Relaxed crystal structures

ErTeI (Pmmn), relaxed in rev-vdW-DF2:
{"group": "Pmmn", "origin": 2, "cell": {"a": 4.258, "b": 6.046, "c": 8.587}, "sites": [["Er", "2a", 0.25, 0.25, 0.1323], ["Te", "2b", 0.25, 0.75, 0.1218], ["I", "2b", 0.25, 0.75, 0.6204]]}

ZrNI (Pmmn), relaxed in rev-vdW-DF2:
{"group": "Pmmn", "origin": 2, "cell": {"a": 3.746, "b": 4.115, "c": 9.456}, "sites": [["Zr", "2a", 0.25, 0.25, 0.09], ["N", "2b", 0.25, 0.75, 0.0256], ["I", "2b", 0.25, 0.75, 0.6663]]}

ScTeI (Pmmn), relaxed in rev-vdW-DF2:
{"group": "Pmmn", "origin": 2, "cell": {"a": 4.066, "b": 5.817, "c": 8.432}, "sites": [["Sc", "2a", 0.25, 0.25, 0.1276], ["Te", "2b", 0.25, 0.75, 0.1199], ["I", "2b", 0.25, 0.75, 0.6291]]}

BiTeI (Pmmn), relaxed in rev-vdW-DF2:
{"group": "Pmmn", "origin": 2, "cell": {"a": 4.366, "b": 6.27, "c": 8.535}, "sites": [["Bi", "2a", 0.25, 0.25, 0.1172], ["Te", "2b", 0.25, 0.75, 0.1438], ["I", "2b", 0.25, 0.75, 0.6154]]}

RhSBr (Pmmn), relaxed in rev-vdW-DF2:
{"group": "Pmmn", "origin": 2, "cell": {"a": 3.568, "b": 4.632, "c": 7.974}, "sites": [["Rh", "2a", 0.25, 0.25, 0.1286], ["S", "2b", 0.25, 0.75, 0.0621], ["Br", "2b", 0.25, 0.75, 0.6458]]}

GeSeS (Pmmn), relaxed in rev-vdW-DF2:
{"group": "Pmmn", "origin": 2, "cell": {"a": 3.674, "b": 3.559, "c": 10.995}, "sites": [["Ge", "2a", 0.25, 0.25, 0.242], ["S", "2b", 0.25, 0.75, 0.1128], ["Se", "2b", 0.25, 0.75, 0.6174]]}

SiSeS (Pmmn), relaxed in rev-vdW-DF2:
{"group": "Pmmn", "origin": 2, "cell": {"a": 3.536, "b": 3.43, "c": 11.218}, "sites": [["Si", "2a", 0.25, 0.25, 0.241], ["S", "2b", 0.25, 0.75, 0.1207], ["Se", "2b", 0.25, 0.75, 0.6266]]}

InTeI (Pmmn), relaxed in optB86b-vdW:
{"group": "Pmmn", "origin": 2, "cell": {"a": 4.342, "b": 4.471, "c": 12.153}, "sites": [["In", "2a", 0.25, 0.25, 0.2251], ["Te", "2b", 0.25, 0.75, 0.0924], ["I", "2b", 0.25, 0.75, 0.6131]]}

TiNI (Pmmn), relaxed in rev-vdW-DF2:
{"group": "Pmmn", "origin": 2, "cell": {"a": 3.52, "b": 3.949, "c": 8.995}, "sites": [["Ti", "2a", 0.25, 0.25, 0.0762], ["N", "2b", 0.25, 0.75, 0.0365], ["I", "2b", 0.25, 0.75, 0.6792]]}

TiNBr (Pmmn), relaxed in rev-vdW-DF2:
{"group": "Pmmn", "origin": 2, "cell": {"a": 3.357, "b": 3.931, "c": 8.34}, "sites": [["Ti", "2a", 0.25, 0.25, 0.0893], ["N", "2b", 0.25, 0.75, 0.0425], ["Br", "2b", 0.25, 0.75, 0.6721]]}

ThSbI (Pmmn), relaxed in optB86b-vdW:
{"group": "Pmmn", "origin": 2, "cell": {"a": 4.507, "b": 6.206, "c": 8.676}, "sites": [["Th", "2a", 0.25, 0.25, 0.135], ["Sb", "2b", 0.25, 0.75, 0.1167], ["I", "2b", 0.25, 0.75, 0.6058]]}

TiNF (Pmmn), relaxed in rev-vdW-DF2:
{"group": "Pmmn", "origin": 2, "cell": {"a": 3.054, "b": 3.941, "c": 5.826}, "sites": [["Ti", "2a", 0.25, 0.25, 0.1399], ["N", "2b", 0.25, 0.75, 0.0815], ["F", "2b", 0.25, 0.75, 0.6306]]}

RhOBr (Pmmn), relaxed in optB86b-vdW:
{"group": "Pmmn", "origin": 2, "cell": {"a": 3.358, "b": 3.996, "c": 7.972}, "sites": [["Rh", "2a", 0.25, 0.25, 0.1111], ["O", "2b", 0.25, 0.75, 0.0558], ["Br", "2b", 0.25, 0.75, 0.6675]]}

ScTeCl (Pmmn), relaxed in optB86b-vdW:
{"group": "Pmmn", "origin": 2, "cell": {"a": 3.86, "b": 5.791, "c": 7.612}, "sites": [["Sc", "2a", 0.25, 0.25, 0.1487], ["Te", "2b", 0.25, 0.75, 0.1387], ["Cl", "2b", 0.25, 0.75, 0.6396]]}

ScTeBr (Pmmn), relaxed in rev-vdW-DF2:
{"group": "Pmmn", "origin": 2, "cell": {"a": 3.937, "b": 5.805, "c": 7.909}, "sites": [["Sc", "2a", 0.25, 0.25, 0.1416], ["Te", "2b", 0.25, 0.75, 0.1303], ["Br", "2b", 0.25, 0.75, 0.6306]]}
